Relaxed crystal structures

LaCo3B2 (Cmcm), relaxed in r2SCAN:
{"group": "Cmcm", "cell": {"a": 3.608, "b": 23.687, "c": 3.613}, "sites": [["La", "4c", 0, 0.6408, 0.25], ["Co", "4c", 0, 0.0344, 0.25], ["Co", "4c", 0, 0.4665, 0.25], ["Co", "4c", 0, 0.25, 0.25], ["B", "4c", 0, 0.9301, 0.25], ["B", "4c", 0, 0.784, 0.25]]}

LaCo2Al3 (P6/mmm), relaxed in r2SCAN:
{"group": "P6/mmm", "cell": {"a": 5.412, "c": 4.001}, "sites": [["La", "1a", 0, 0, 0], ["Co", "2c", "1/3", "2/3", 0], ["Al", "3g", 0.5, 0, 0.5]]}

LaCo2B3 (I4/mmm), relaxed in r2SCAN:
{"group": "I4/mmm", "cell": {"a": 3.866, "c": 9.913}, "sites": [["La", "2a", 0, 0, 0], ["Co", "4d", 0, 0.5, 0.25], ["B", "2b", 0, 0, 0.5], ["B", "4e", 0, 0, 0.3365]]}

LaCo2Si3 (Cmcm), relaxed in r2SCAN:
{"group": "Cmcm", "cell": {"a": 9.774, "b": 7.292, "c": 4.987}, "sites": [["La", "4c", 0, 0.1557, 0.25], ["Co", "8e", 0.3084, 0, 0], ["Si", "4c", 0, 0.5761, 0.25], ["Si", "8g", 0.1981, 0.7811, 0.25]]}

LaFe2Si3 (Cmcm), relaxed in r2SCAN:
{"group": "Cmcm", "cell": {"a": 9.916, "b": 7.475, "c": 4.966}, "sites": [["La", "4c", 0, 0.1576, 0.25], ["Fe", "8e", 0.3049, 0, 0], ["Si", "4c", 0, 0.5784, 0.25], ["Si", "8g", 0.1947, 0.7788, 0.25]]}
